Relaxed structures from a DFT study of these cases:
- Mo(CO)6 adsorbed on a full inhibitor layer of 2,2,6,6-tetramethyl-3,5-heptanedione (enol) (bound by Hthd + NH2* → C11H19O2* + NH3; 1.7 per nm²) on amorphous Si3N4 with 4.3 NH2 and 4.3 NH per nm²
- the reaction [C11H19O2]* + Mo(CO)6 → [C11H19O2]Mo(CO)5* + CO at a full inhibitor layer of 2,2,6,6-tetramethyl-3,5-heptanedione (enol) (bound by Hthd + NH2* → C11H19O2* + NH3; 1.7 per nm²) on amorphous Si3N4 with 4.3 NH2 and 4.3 NH per nm²
- the reaction Mo(CO)6 → MoC6O6(NH2)* (in which the surface's Si-N bond parts, with what it took from the surface in brackets) at a full inhibitor layer of 2,2,6,6-tetramethyl-3,5-heptanedione (enol) (bound by Hthd + NH2* → C11H19O2* + NH3; 1.7 per nm²) on amorphous Si3N4 with 4.3 NH2 and 4.3 NH per nm²
- the reaction Mo(CO)6 → Mo(CO)5* + CO at a full inhibitor layer of 2,2,6,6-tetramethyl-3,5-heptanedione (enol) (bound by Hthd + NH2* → C11H19O2* + NH3; 1.7 per nm²) on amorphous Si3N4 with 4.3 NH2 and 4.3 NH per nm²
- Mo(CO)6 adsorbed on a full inhibitor layer of 2,2,6,6-tetramethyl-3,5-heptanedione (enol) (bound by Hthd + NH2* → C11H19O2* + NH3; 1.7 per nm²), less one molecule per cell, on amorphous Si3N4 with 4.3 NH2 and 4.3 NH per nm²
- the reaction Mo(CO)6 → Mo(CO)5* + CO at a full inhibitor layer of 2,2,6,6-tetramethyl-3,5-heptanedione (enol) (bound by Hthd + NH2* → C11H19O2* + NH3; 1.7 per nm²), less one molecule per cell, on amorphous Si3N4 with 4.3 NH2 and 4.3 NH per nm²
- the reaction Mo(CO)6 → MoC6O6(NH2)* (in which the surface's Si-N bond parts, with what it took from the surface in brackets) at a full inhibitor layer of 2,2,6,6-tetramethyl-3,5-heptanedione (enol) (bound by Hthd + NH2* → C11H19O2* + NH3; 1.7 per nm²), less one molecule per cell, on amorphous Si3N4 with 4.3 NH2 and 4.3 NH per nm²
- the reaction [C11H19O2]* + Mo(CO)6 → [C11H19O2]Mo(CO)5* + CO at a full inhibitor layer of 2,2,6,6-tetramethyl-3,5-heptanedione (enol) (bound by Hthd + NH2* → C11H19O2* + NH3; 1.7 per nm²), less one molecule per cell, on amorphous Si3N4 with 4.3 NH2 and 4.3 NH per nm²

They can include metastable forms and reference structures, such as a clean host or a free molecule. Learned potentials proposed many of the starting structures, and made any amorphous part.

A slab (C11H45N45O2Si31), relaxed in r2SCAN+rVV10 with the first 39 atoms held:
134
Lattice="10.7284 0 0 0.5929 10.8538 0 0 0 27.5" pbc="T T F"
H 2.188 4.547 6
H 5.754 2.33 6.18
H 10.494 4.261 6.169
H 3.997 7.335 6.398
H 6.981 8.052 6.417
H 3.483 2.948 6.589
H 6.258 10.457 6.727
H 5.228 4.859 6.786
Si 1.007 4.577 6.898
H 1.956 8.568 7.009
H 10.335 1.802 7.178
N 3.734 6.919 7.282
Si 5.192 1.868 7.478
N 3.711 2.662 7.536
N 8.811 6.255 7.483
H 2.967 10.382 7.474
N 5.474 0.144 7.553
H 8.732 0.884 7.605
H 11.187 8.916 7.608
N 0.959 6.191 7.706
Si 7.428 7.49 7.714
N 8.138 0.096 7.828
Si 4.791 5.75 7.882
Si 2.231 7.385 7.867
N 10.335 8.554 8.019
N 1.193 3.546 8.275
Si 10.277 6.88 8.401
N 3.258 10.443 8.433
Si 10.619 2.415 8.501
N 6.178 6.616 8.522
Si 6.697 0.455 8.707
N 6.376 2.136 8.839
Si 2.889 3.427 8.774
Si 9.291 9.658 8.783
Si 8.696 4.95 8.914
N 7.897 8.588 8.904
N 9.094 3.269 8.985
N 3.942 4.813 9.137
N 2.371 7.853 9.543
Si 2.252 0.796 9.612
N 0.531 1.135 9.561
Si 3.473 9.261 9.639
Si 7.5 3.03 9.847
N 9.788 5.979 9.784
N 7.278 4.748 9.902
N 3.064 2.265 10.003
N 4.974 8.642 9.993
Si 6.623 8.931 10.006
Si 6.405 6.201 10.215
N 7.096 10.533 10.342
N 9.645 10.51 10.311
Si 3.923 5.076 10.826
N 3.391 10.563 10.813
Si 10.522 0.257 10.898
Si 2.003 7.065 11.112
N 6.939 7.638 11.14
N 4.996 6.274 11.222
N 2.308 5.332 11.286
Si 10.047 5.755 11.436
N 7.797 2.463 11.466
Si 8.423 10.289 11.499
Si 3.643 2.441 11.628
N 4.634 3.776 11.615
Si 4.79 7.944 11.633
N 0.954 9.672 11.624
N 10.52 4.114 11.766
N 0.412 7.04 11.752
N 3.083 8.012 12.14
N 4.719 1.25 12.241
N 10.478 1.353 12.27
Si 9.443 2.785 12.277
N 8.963 8.807 12.324
Si 4.335 10.699 12.272
Si 1.425 4.247 12.374
Si 10.637 8.546 12.418
Si 6.447 1.737 12.531
H 5.105 3.998 12.489
N 8.765 6.038 12.535
N 2.201 2.694 12.594
Si 7.886 7.481 12.562
N 5.225 9.286 12.698
Si 2.135 9.339 12.844
N 7.246 0.256 12.87
H 6.185 9.582 12.863
H 8.434 5.25 13.08
Si 1.257 1.376 13.216
N 2.905 10.822 13.326
H 7.761 0.166 13.744
N 6.269 2.841 13.818
N 9.106 3.224 13.918
N 0.86 8.765 13.877
N 1.292 4.882 13.984
H 0.9 5.816 14.019
N 6.917 7.345 13.962
H 7.109 3.301 14.156
H 6.214 8.016 14.23
H 9.893 3.753 14.291
H 8.991 2.408 14.52
H 5.606 2.626 14.547
H 2.153 4.881 14.517
H 0.977 8.079 14.608
O 0.821 1.672 14.799
H 3.584 1.716 14.799
H 7.334 6.904 14.767
O 8.945 0.625 15.229
H 7.848 9.631 15.492
H 2.893 3.125 15.612
H 3.846 10.258 15.741
C 3.353 2.149 15.772
H 9.141 8.466 15.751
C 1.063 1.072 15.959
C 9.465 0.141 16.237
H 4.289 2.292 16.319
C 8.432 9.124 16.259
C 0.102 0.38 16.632
C 2.449 1.235 16.595
C 3.717 10.712 16.724
H 7.757 8.512 16.863
H 6.996 0.765 16.996
C 9.162 10.132 17.151
H 4.701 10.835 17.185
H 3.129 10.036 17.347
H 1.007 10.812 17.574
C 7.545 0.237 17.778
H 10.687 8.737 17.846
H 1.791 2.832 17.929
C 2.287 1.861 17.992
C 9.906 9.383 18.254
H 8.034 0.975 18.419
H 3.274 2.007 18.438
H 7.426 10.528 18.389
H 1.707 1.226 18.662
H 9.202 8.75 18.799
H 10.361 10.06 18.98

A slab (C17H45MoN45O8Si31), relaxed in r2SCAN+rVV10 with the first 39 atoms held:
147
Lattice="10.7284 0 0 0.5929 10.8538 0 0 0 27.5" pbc="T T F"
H 2.188 4.547 6
H 5.754 2.33 6.18
H 10.494 4.261 6.169
H 3.997 7.335 6.398
H 6.981 8.052 6.417
H 3.483 2.948 6.589
H 6.258 10.457 6.727
H 5.228 4.859 6.786
Si 1.007 4.577 6.898
H 1.956 8.568 7.009
H 10.335 1.802 7.178
N 3.734 6.919 7.282
Si 5.192 1.868 7.478
N 3.711 2.662 7.536
N 8.811 6.255 7.483
H 2.967 10.382 7.474
N 5.474 0.144 7.553
H 8.732 0.884 7.605
H 11.187 8.916 7.608
N 0.959 6.191 7.706
Si 7.428 7.49 7.714
N 8.138 0.096 7.828
Si 4.791 5.75 7.882
Si 2.231 7.385 7.867
N 10.335 8.554 8.019
N 1.193 3.546 8.275
Si 10.277 6.88 8.401
N 3.258 10.443 8.433
Si 10.619 2.415 8.501
N 6.178 6.616 8.522
Si 6.697 0.455 8.707
N 6.376 2.136 8.839
Si 2.889 3.427 8.774
Si 9.291 9.658 8.783
Si 8.696 4.95 8.914
N 7.897 8.588 8.904
N 9.094 3.269 8.985
N 3.942 4.813 9.137
N 2.371 7.853 9.543
Si 2.251 0.795 9.612
N 0.531 1.141 9.565
Si 3.475 9.261 9.64
Si 7.502 3.027 9.845
N 9.791 5.975 9.785
N 7.275 4.747 9.9
N 3.062 2.268 10.004
N 4.976 8.638 9.982
Si 6.622 8.937 10.006
Si 6.413 6.207 10.218
N 7.098 10.536 10.339
N 9.643 10.517 10.308
Si 3.928 5.085 10.819
N 3.405 10.567 10.808
Si 10.52 0.26 10.901
Si 1.999 7.083 11.115
N 5.002 6.272 11.225
N 6.926 7.651 11.153
N 2.313 5.337 11.305
Si 10.036 5.772 11.446
N 7.792 2.461 11.466
Si 8.426 10.286 11.499
Si 3.638 2.432 11.629
N 4.593 3.79 11.644
Si 4.803 7.95 11.629
N 0.963 9.674 11.607
N 0.41 7.046 11.749
N 10.509 4.119 11.777
N 3.091 8.017 12.129
N 4.723 1.254 12.235
N 10.471 1.355 12.277
Si 9.431 2.777 12.286
Si 1.413 4.217 12.301
N 8.971 8.807 12.315
Si 4.338 10.702 12.273
H 5.249 3.934 12.41
Si 10.647 8.555 12.427
Si 6.45 1.72 12.533
N 8.734 6.037 12.512
N 2.183 2.687 12.582
Si 7.883 7.495 12.578
N 5.228 9.294 12.686
Si 2.143 9.347 12.836
N 7.24 0.245 12.868
H 6.184 9.583 12.884
H 8.443 5.272 13.109
Si 1.247 1.367 13.245
N 2.91 10.829 13.317
H 3.728 4.757 13.459
H 7.753 0.152 13.748
N 6.25 2.853 13.799
N 9.082 3.242 13.915
O 1.277 4.875 13.877
N 0.881 8.782 13.863
N 6.927 7.375 13.989
H 7.094 3.299 14.149
H 6.208 8.038 14.237
H 9.817 3.827 14.298
N 3.448 5.115 14.366
H 8.983 2.441 14.538
H 5.589 2.624 14.528
H 1.015 8.09 14.586
O 0.856 1.691 14.824
C 2.19 5.225 14.768
H 7.417 7.057 14.814
H 3.546 1.706 14.925
H 4.195 5.402 14.977
O 8.985 0.614 15.057
O 9.576 7.116 15.677
H 3.79 10.232 15.706
H 2.912 3.076 15.847
O 3.987 7.836 15.787
H 8.023 9.244 15.805
H 7.22 10.815 15.83
C 3.332 2.076 15.929
C 1.023 1.044 15.991
C 10.628 6.804 16.023
C 9.362 0.275 16.181
C 3.05 7.33 16.217
H 4.272 2.143 16.484
C 7.711 10.065 16.453
C 10.735 0.394 16.613
C 2.39 1.139 16.677
C 3.614 10.598 16.715
Mo 1.609 6 16.775
O 10.257 3.609 17.027
C 0.322 4.438 16.989
H 6.98 9.683 17.169
H 2.971 9.888 17.238
H 4.57 10.646 17.242
C 8.907 10.659 17.201
H 7.469 1.814 17.254
H 0.839 10.831 17.579
C 3.124 5.016 17.726
H 9.939 8.803 17.702
C 7.869 1.074 17.951
C 2.232 1.635 18.125
H 1.73 2.6 18.175
C 9.454 9.64 18.204
O 3.972 4.5 18.301
H 8.701 1.53 18.491
H 3.221 1.745 18.572
C 1.175 6.857 18.561
H 7.089 0.819 18.672
H 1.669 0.928 18.735
H 8.634 9.24 18.804
H 10.172 10.081 18.897
O 0.958 7.366 19.568

A slab (C11H45N45O2Si31), relaxed in r2SCAN+rVV10 with the first 39 atoms held:
134
Lattice="10.7284 0 0 0.5929 10.8538 0 0 0 27.5" pbc="T T F"
H 2.188 4.547 6
H 5.754 2.33 6.18
H 10.494 4.261 6.169
H 3.997 7.335 6.398
H 6.981 8.052 6.417
H 3.483 2.948 6.589
H 6.258 10.457 6.727
H 5.228 4.859 6.786
Si 1.007 4.577 6.898
H 1.956 8.568 7.009
H 10.335 1.802 7.178
N 3.734 6.919 7.282
Si 5.192 1.868 7.478
N 3.711 2.662 7.536
N 8.811 6.255 7.483
H 2.967 10.382 7.474
N 5.474 0.144 7.553
H 8.732 0.884 7.605
H 11.187 8.916 7.608
N 0.959 6.191 7.706
Si 7.428 7.49 7.714
N 8.138 0.096 7.828
Si 4.791 5.75 7.882
Si 2.231 7.385 7.867
N 10.335 8.554 8.019
N 1.193 3.546 8.275
Si 10.277 6.88 8.401
N 3.258 10.443 8.433
Si 10.619 2.415 8.501
N 6.178 6.616 8.522
Si 6.697 0.455 8.707
N 6.376 2.136 8.839
Si 2.889 3.427 8.774
Si 9.291 9.658 8.783
Si 8.696 4.95 8.914
N 7.897 8.588 8.904
N 9.094 3.269 8.985
N 3.942 4.813 9.137
N 2.371 7.853 9.543
Si 2.255 0.792 9.618
N 0.53 1.129 9.563
Si 3.485 9.259 9.629
Si 7.503 3.029 9.841
N 9.795 5.971 9.78
N 7.274 4.742 9.89
N 3.065 2.263 10.004
N 4.977 8.621 9.994
Si 6.634 8.918 10.034
Si 6.424 6.2 10.213
N 9.637 10.496 10.325
N 7.095 10.53 10.351
Si 3.927 5.089 10.826
N 3.421 10.556 10.81
Si 10.514 0.256 10.9
Si 1.971 7.058 11.098
N 7.027 7.594 11.1
N 5.016 6.278 11.249
N 2.302 5.334 11.272
Si 10.04 5.742 11.431
N 7.805 2.479 11.462
Si 8.411 10.298 11.527
Si 3.649 2.448 11.628
N 4.629 3.788 11.614
Si 4.713 7.94 11.615
N 0.958 9.675 11.624
N 10.529 4.11 11.766
N 0.39 7.04 11.755
N 3.041 7.984 12.136
N 4.737 1.272 12.247
N 10.487 1.353 12.273
Si 9.448 2.784 12.277
Si 4.383 10.703 12.258
Si 1.431 4.248 12.369
Si 10.641 8.554 12.432
N 8.967 8.828 12.387
Si 6.466 1.76 12.536
H 5.121 3.992 12.481
N 8.744 6.012 12.509
Si 7.913 7.484 12.544
N 2.208 2.698 12.596
N 5.238 9.272 12.601
Si 2.147 9.348 12.835
N 7.293 0.309 12.886
Si 1.272 1.373 13.212
H 8.531 5.283 13.18
N 2.933 10.825 13.313
H 5.871 9.17 13.386
H 7.771 0.185 13.773
N 6.277 2.892 13.807
N 9.122 3.223 13.922
N 0.877 8.779 13.881
N 1.315 4.896 13.977
H 0.998 5.858 14.008
N 6.953 7.529 13.984
H 7.133 3.319 14.15
H 6.266 6.788 14.067
H 9.918 3.743 14.29
H 9.005 2.408 14.525
H 5.631 2.656 14.545
H 2.163 4.821 14.524
H 0.999 8.098 14.616
O 0.841 1.668 14.799
H 3.61 1.717 14.773
H 7.474 7.583 14.848
O 8.957 0.658 15.296
H 8.075 9.496 15.543
H 2.931 3.134 15.581
C 3.389 2.158 15.744
H 3.841 10.258 15.733
C 1.094 1.096 15.969
H 9.393 8.42 16.027
C 9.491 0.201 16.308
H 4.33 2.302 16.282
C 8.605 9.081 16.4
C 2.491 1.255 16.584
C 0.135 0.434 16.676
C 3.747 10.727 16.713
H 6.933 0.691 16.866
H 7.905 8.491 16.999
H 4.745 10.843 17.143
C 9.194 10.211 17.249
H 3.169 10.066 17.362
H 0.457 0.034 17.623
C 7.463 0.273 17.723
H 1.857 2.859 17.923
C 2.358 1.891 17.981
H 10.742 8.974 18.16
H 7.849 1.099 18.326
H 7.35 10.561 18.335
H 3.355 2.044 18.4
C 9.912 9.618 18.458
H 1.799 1.258 18.67
H 9.211 9.007 19.032
H 10.294 10.392 19.127

A slab (C17H45MoN45O8Si31), relaxed in r2SCAN+rVV10 with the first 39 atoms held:
147
Lattice="10.7284 0 0 0.5929 10.8538 0 0 0 27.5" pbc="T T F"
H 2.188 4.547 6
H 5.754 2.33 6.18
H 10.494 4.261 6.169
H 3.997 7.335 6.398
H 6.981 8.052 6.417
H 3.483 2.948 6.589
H 6.258 10.457 6.727
H 5.228 4.859 6.786
Si 1.007 4.577 6.898
H 1.956 8.568 7.009
H 10.335 1.802 7.178
N 3.734 6.919 7.282
Si 5.192 1.868 7.478
N 3.711 2.662 7.536
N 8.811 6.255 7.483
H 2.967 10.382 7.474
N 5.474 0.144 7.553
H 8.732 0.884 7.605
H 11.187 8.916 7.608
N 0.959 6.191 7.706
Si 7.428 7.49 7.714
N 8.138 0.096 7.828
Si 4.791 5.75 7.882
Si 2.231 7.385 7.867
N 10.335 8.554 8.019
N 1.193 3.546 8.275
Si 10.277 6.88 8.401
N 3.258 10.443 8.433
Si 10.619 2.415 8.501
N 6.178 6.616 8.522
Si 6.697 0.455 8.707
N 6.376 2.136 8.839
Si 2.889 3.427 8.774
Si 9.291 9.658 8.783
Si 8.696 4.95 8.914
N 7.897 8.588 8.904
N 9.094 3.269 8.985
N 3.942 4.813 9.137
N 2.371 7.853 9.543
Si 2.261 0.795 9.619
N 0.538 1.139 9.57
Si 3.484 9.259 9.629
Si 7.503 3.026 9.84
N 9.793 5.972 9.782
N 7.275 4.739 9.895
N 3.071 2.265 10.007
N 4.978 8.626 9.995
Si 6.636 8.918 10.034
Si 6.421 6.196 10.213
N 7.1 10.53 10.343
N 9.646 10.524 10.318
Si 3.92 5.088 10.827
N 3.426 10.558 10.81
Si 10.529 0.264 10.906
Si 1.966 7.056 11.098
N 7.022 7.592 11.096
N 5.01 6.279 11.241
N 2.295 5.332 11.276
Si 10.031 5.737 11.434
N 7.808 2.451 11.455
Si 8.423 10.329 11.51
Si 3.651 2.449 11.635
N 4.629 3.79 11.612
Si 4.711 7.939 11.612
N 0.961 9.669 11.603
N 10.517 4.098 11.755
N 0.384 7.038 11.755
N 3.037 7.985 12.136
N 4.74 1.271 12.261
N 10.506 1.345 12.299
Si 9.45 2.766 12.281
Si 4.384 10.703 12.26
Si 1.422 4.243 12.369
Si 10.636 8.559 12.414
N 8.96 8.849 12.364
Si 6.47 1.776 12.546
H 5.112 4.007 12.481
N 8.738 6.023 12.515
Si 7.912 7.5 12.536
N 2.212 2.699 12.604
N 5.245 9.272 12.6
Si 2.14 9.352 12.825
N 7.38 0.375 12.891
Si 1.288 1.379 13.246
H 8.54 5.309 13.207
N 2.931 10.822 13.31
H 5.823 9.123 13.423
H 7.911 10.699 13.747
N 6.27 2.924 13.79
N 9.121 3.216 13.916
N 0.863 8.79 13.866
N 1.273 4.852 13.972
N 6.982 7.609 13.988
H 7.096 3.41 14.117
H 0.978 5.809 14.102
H 6.296 6.87 14.108
H 9.927 3.707 14.301
H 5.578 2.779 14.507
H 8.9 2.46 14.558
H 0.988 8.102 14.594
H 3.673 1.78 14.681
H 1.973 4.602 14.653
H 7.55 7.614 14.825
O 0.901 1.678 14.864
C 3.953 6.65 14.919
H 8.868 9.459 15.169
H 3.99 10.195 15.429
O 3.211 7.178 15.585
C 3.543 2.085 15.718
H 3.114 3.089 15.738
O 7.313 5.308 15.852
H 7.768 10.649 15.913
C 1.242 1.055 15.997
C 8.381 9.765 16.1
H 4.527 2.132 16.195
O 8.966 1.465 16.435
C 7.965 4.559 16.435
H 7.726 8.961 16.443
C 2.689 1.099 16.508
H 10.92 8.623 16.514
C 3.93 10.557 16.454
C 9.618 0.434 16.726
C 0.317 0.399 16.755
H 4.939 10.621 16.872
O 1.083 4.717 16.963
H 3.367 9.834 17.045
C 10.814 4.17 17.128
C 9.426 10.055 17.183
C 10.297 8.815 17.388
H 1.325 10.615 17.525
H 9.657 7.947 17.558
Mo 9.017 3.41 17.73
C 2.679 1.567 17.977
H 2.216 2.549 18.078
H 3.709 1.643 18.331
H 10.944 8.907 18.263
H 7.405 0.356 18.351
C 7.204 2.919 18.539
C 8.699 10.389 18.495
H 2.152 0.873 18.631
H 8.142 9.51 18.827
C 8.969 4.967 18.895
O 6.184 2.762 19.038
C 9.997 2.417 19.237
H 9.399 10.66 19.287
O 8.938 5.904 19.571
O 10.532 1.953 20.137

A slab (C16H45MoN45O7Si31), relaxed in r2SCAN+rVV10 with the first 39 atoms held:
145
Lattice="10.7284 0 0 0.5929 10.8538 0 0 0 27.5" pbc="T T F"
H 2.188 4.547 6
H 5.754 2.33 6.18
H 10.494 4.261 6.169
H 3.997 7.335 6.398
H 6.981 8.052 6.417
H 3.483 2.948 6.589
H 6.258 10.457 6.727
H 5.228 4.859 6.786
Si 1.007 4.577 6.898
H 1.956 8.568 7.009
H 10.335 1.802 7.178
N 3.734 6.919 7.282
Si 5.192 1.868 7.478
N 3.711 2.662 7.536
N 8.811 6.255 7.483
H 2.967 10.382 7.474
N 5.474 0.144 7.553
H 8.732 0.884 7.605
H 11.187 8.916 7.608
N 0.959 6.191 7.706
Si 7.428 7.49 7.714
N 8.138 0.096 7.828
Si 4.791 5.75 7.882
Si 2.231 7.385 7.867
N 10.335 8.554 8.019
N 1.193 3.546 8.275
Si 10.277 6.88 8.401
N 3.258 10.443 8.433
Si 10.619 2.415 8.501
N 6.178 6.616 8.522
Si 6.697 0.455 8.707
N 6.376 2.136 8.839
Si 2.889 3.427 8.774
Si 9.291 9.658 8.783
Si 8.696 4.95 8.914
N 7.897 8.588 8.904
N 9.094 3.269 8.985
N 3.942 4.813 9.137
N 2.371 7.853 9.543
Si 2.26 0.796 9.618
N 0.536 1.14 9.573
Si 3.484 9.258 9.627
Si 7.504 3.027 9.839
N 9.796 5.97 9.781
N 7.274 4.738 9.89
N 3.068 2.266 10.009
N 4.977 8.624 9.993
Si 6.635 8.917 10.033
Si 6.423 6.196 10.214
N 7.099 10.529 10.34
N 9.646 10.525 10.321
Si 3.921 5.089 10.826
N 3.429 10.557 10.805
Si 10.53 0.265 10.913
Si 1.965 7.057 11.103
N 7.025 7.592 11.094
N 5.012 6.279 11.245
N 2.299 5.334 11.284
Si 10.03 5.739 11.434
N 7.81 2.457 11.457
Si 8.421 10.329 11.507
Si 3.653 2.451 11.635
N 4.635 3.79 11.607
Si 4.708 7.94 11.61
N 0.959 9.667 11.607
N 10.524 4.104 11.769
N 11.11 7.041 11.76
N 3.038 7.986 12.139
Si 4.388 10.702 12.25
N 4.743 1.272 12.254
N 10.514 1.35 12.309
Si 9.454 2.771 12.285
Si 1.427 4.248 12.384
Si 10.63 8.562 12.424
N 8.953 8.85 12.371
Si 6.471 1.781 12.543
H 5.116 4.005 12.477
N 8.72 6.013 12.494
Si 7.907 7.496 12.538
N 2.222 2.705 12.615
N 5.257 9.275 12.588
Si 2.139 9.349 12.827
N 7.382 0.382 12.884
H 8.583 5.326 13.228
Si 1.303 1.38 13.253
N 2.936 10.818 13.297
H 5.798 9.121 13.434
H 7.873 10.682 13.72
N 6.26 2.919 13.803
N 9.116 3.23 13.914
N 0.86 8.8 13.873
N 1.281 4.852 13.994
N 6.98 7.6 14.001
H 0.944 5.8 14.104
H 6.285 6.869 14.119
H 7.085 3.393 14.151
H 9.941 3.685 14.305
H 5.569 2.741 14.515
H 8.865 2.488 14.56
H 2.05 4.685 14.628
H 0.964 8.13 14.622
H 3.737 1.506 14.683
H 7.564 7.593 14.828
O 0.962 1.665 14.885
H 8.888 9.751 15.195
H 3.831 9.922 15.321
H 7.196 0.205 15.722
C 3.654 1.767 15.735
O 9.172 6.206 15.679
H 3.338 2.809 15.816
C 1.251 0.986 16
C 8.306 10.148 16.033
H 4.644 1.677 16.191
C 9.206 5.235 16.302
H 7.558 9.406 16.323
C 3.784 10.235 16.361
C 2.703 0.838 16.486
O 9.093 1.808 16.483
C 0.263 0.445 16.771
C 9.585 0.69 16.771
H 10.557 8.77 16.847
H 4.783 10.164 16.798
H 3.13 9.552 16.907
O 1.805 4.447 17.062
C 0.725 4.097 17.245
C 9.218 10.443 17.232
H 1.196 10.604 17.527
C 9.92 9.152 17.647
Mo 9.496 3.78 17.671
H 9.171 8.391 17.872
C 2.77 1.215 17.982
H 7.229 1.015 18.098
C 7.477 3.727 18.088
H 2.408 2.226 18.162
H 3.813 1.17 18.305
O 6.357 3.786 18.317
C 7.766 0.113 18.39
H 10.523 9.281 18.548
H 2.2 0.529 18.609
H 7.629 10.203 18.67
C 9.653 5.284 18.894
H 8.37 0.334 19.271
C 10.047 2.615 19.276
O 9.75 6.175 19.623
O 10.419 2.085 20.22
